Relaxed point defects in HgSn2Li2F12 (P312)

Each is one defect in a periodic cell, named by the atoms that it adds and removes. Nearby atoms may have rearranged, and its site needn't be the most stable one. Unless it was free, the lattice is the bulk crystal's, which may come from another functional.

Mg in place of one Li atom (F48Hg4Li7MgSn8, charge +1), loosely relaxed in r2SCAN+rVV10:
68
Lattice="0 0 9.8039 9.9306 0 0 4.9653 8.6002 0" pbc="T T T"
Hg 7.45 1.435 -0.001
Hg 9.93 5.731 -0.001
F 5.709 1.407 1.476
F 10.67 1.402 1.499
F 3.319 2.964 1.49
F 8.295 2.958 1.505
F 5.838 4.22 1.473
F 10.826 4.239 1.505
F 8.191 5.694 1.494
F 13.148 5.736 1.471
F 5.841 7.242 1.471
F 10.778 7.253 1.477
F 8.338 8.541 1.478
F 13.319 8.543 1.492
Sn 4.964 0.001 2.651
Sn 2.5 4.327 2.656
Sn 7.416 4.302 2.656
Sn 4.983 8.569 2.653
F 1.618 0.026 3.82
F 4.159 1.416 3.795
F 9.13 1.426 3.809
F 6.665 2.885 3.821
F 11.579 2.891 3.809
F 4.111 4.307 3.802
F 9.085 4.284 3.813
F 6.629 5.706 3.803
F 11.582 5.688 3.819
F 4.158 7.187 3.802
F 9.109 7.196 3.796
F 11.558 8.593 3.796
Li 2.579 1.379 4.904
Li 7.35 1.377 4.899
Li 4.964 2.867 4.903
Mg 9.931 2.866 4.901
Li 4.966 5.734 4.9
Li 9.926 5.84 4.895
Li 7.449 7.169 4.903
Li 12.41 7.166 4.899
F 8.311 0.026 5.981
F 5.772 1.413 6.006
F 10.731 1.426 5.992
F 3.267 2.886 5.981
F 8.283 2.891 5.993
F 5.821 4.305 5.999
F 10.776 4.282 5.991
F 3.302 5.706 5.999
F 8.278 5.688 5.983
F 5.772 7.186 5.999
F 10.75 7.192 6.007
F 8.303 8.592 6.006
Sn 2.516 4.298 7.144
Sn 7.429 4.329 7.149
Sn 4.948 8.57 7.147
Sn 9.929 8.599 7.151
F 4.222 1.406 8.325
F 9.188 1.403 8.299
F 6.61 2.964 8.312
F 11.566 2.957 8.297
F 4.094 4.217 8.329
F 9.034 4.238 8.299
F 6.71 5.737 8.331
F 11.675 5.691 8.31
F 14.018 7.242 8.329
F 9.082 7.252 8.326
F 6.539 8.543 8.309
F 11.521 8.54 8.324
Hg 2.482 1.433 9.8
Hg 4.965 5.73 9.803

Mg in place of one Li atom (F48Hg4Li7MgSn8, charge +1), loosely relaxed in HSE06:
68
Lattice="0 0 9.8039 9.9306 0 0 4.9653 8.6002 0" pbc="T T T"
Hg 2.483 1.43 -0.001
Hg 5.012 5.702 -0.001
F 5.703 1.383 1.496
F 10.686 1.379 1.508
F 3.302 2.952 1.51
F 8.307 2.978 1.491
F 5.878 4.214 1.492
F 10.842 4.245 1.498
F 8.163 5.698 1.492
F 13.185 5.703 1.468
F 10.757 7.227 1.47
F 5.796 7.265 1.498
F 8.351 8.566 1.518
F 13.292 8.564 1.472
Sn 12.425 4.331 2.645
Sn 9.953 8.571 2.647
Sn 14.861 8.594 2.648
Sn 7.45 4.296 2.672
F 1.626 0.026 3.811
F 6.585 0.003 3.799
F 4.131 1.394 3.812
F 9.138 1.395 3.811
F 1.696 2.877 3.81
F 6.657 2.88 3.8
F 4.088 4.291 3.811
F 9.07 4.321 3.802
F 6.617 5.689 3.801
F 11.6 5.699 3.799
F 4.16 7.193 3.799
F 9.119 7.214 3.813
Mg 2.482 1.431 4.902
Li 7.442 1.421 4.907
Li 5.056 2.918 4.898
Li 9.835 2.913 4.908
Li 4.958 5.736 4.9
Li 9.941 5.732 4.902
Li 7.452 7.055 4.9
Li 12.414 7.165 4.901
F 3.341 0.026 5.993
F 8.311 0.004 6.004
F 0.834 1.395 5.991
F 5.759 1.393 5.992
F 3.272 2.877 5.993
F 8.234 2.881 6.004
F 5.825 4.322 6.002
F 10.809 4.288 5.991
F 3.296 5.7 6.004
F 8.28 5.69 6.003
F 5.777 7.214 5.99
F 10.736 7.193 6.004
Sn 7.446 4.299 7.131
Sn 12.402 4.332 7.159
Sn 9.966 8.59 7.16
Sn 14.873 8.572 7.156
F 4.208 1.381 8.293
F 9.193 1.385 8.306
F 6.59 2.98 8.313
F 11.596 2.951 8.292
F 4.055 4.245 8.303
F 9.018 4.215 8.31
F 6.734 5.701 8.312
F 11.642 5.701 8.335
F 14.069 7.229 8.335
F 9.099 7.265 8.308
F 6.546 8.566 8.285
F 11.535 8.565 8.332
Hg 7.449 1.484 9.802
Hg 9.884 5.703 9.801

Mg in place of one Li atom (F48Hg4Li7MgSn8, atomic moments summing to 0.7 μB), loosely relaxed in HSE06:
68
Lattice="0 0 9.8039 9.9306 0 0 4.9653 8.6002 0" pbc="T T T"
Hg 2.491 1.429 -0.001
Hg 7.45 1.488 -0.001
Hg 5.022 5.696 0.001
Hg 9.876 5.707 0.004
F 5.7 1.397 1.518
F 10.673 1.4 1.533
F 3.319 2.956 1.535
F 8.324 2.98 1.506
F 5.859 4.19 1.521
F 10.833 4.242 1.52
F 8.136 5.713 1.506
F 13.184 5.722 1.493
F 10.78 7.216 1.494
F 5.805 7.262 1.52
F 8.341 8.537 1.541
F 13.281 8.554 1.487
Sn 12.425 4.341 2.646
Sn 9.961 8.564 2.643
Sn 14.855 8.594 2.645
Sn 7.446 4.293 2.67
F 1.628 0.028 3.819
F 6.59 0.001 3.819
F 4.134 1.395 3.824
F 9.131 1.397 3.825
F 1.692 2.877 3.819
F 6.66 2.872 3.813
F 4.088 4.291 3.829
F 9.07 4.323 3.811
F 6.612 5.686 3.813
F 11.596 5.704 3.813
F 4.158 7.194 3.811
F 9.12 7.205 3.832
Mg 2.48 1.433 4.903
Li 7.444 1.41 4.895
Li 5.057 2.905 4.881
Li 9.83 2.924 4.903
Li 4.952 5.736 4.902
Li 9.939 5.747 4.893
Li 7.457 7.053 4.885
Li 12.41 7.169 4.893
F 3.344 0.03 5.981
F 8.307 0.001 5.99
F 0.837 1.391 5.982
F 5.773 1.395 5.976
F 3.264 2.874 5.986
F 8.238 2.881 5.988
F 5.822 4.317 5.984
F 10.802 4.292 5.976
F 3.298 5.702 5.992
F 8.283 5.694 5.985
F 5.775 7.205 5.974
F 10.738 7.191 5.991
Sn 7.444 4.3 7.123
Sn 12.395 4.341 7.155
Sn 9.975 8.595 7.156
Sn 14.87 8.562 7.152
F 4.234 1.407 8.266
F 9.197 1.399 8.276
F 6.572 2.991 8.301
F 11.572 2.964 8.279
F 4.058 4.238 8.284
F 9.025 4.202 8.29
F 6.746 5.726 8.28
F 11.645 5.727 8.314
F 14.05 7.227 8.324
F 9.087 7.274 8.29
F 6.55 8.545 8.266
F 11.551 8.55 8.315
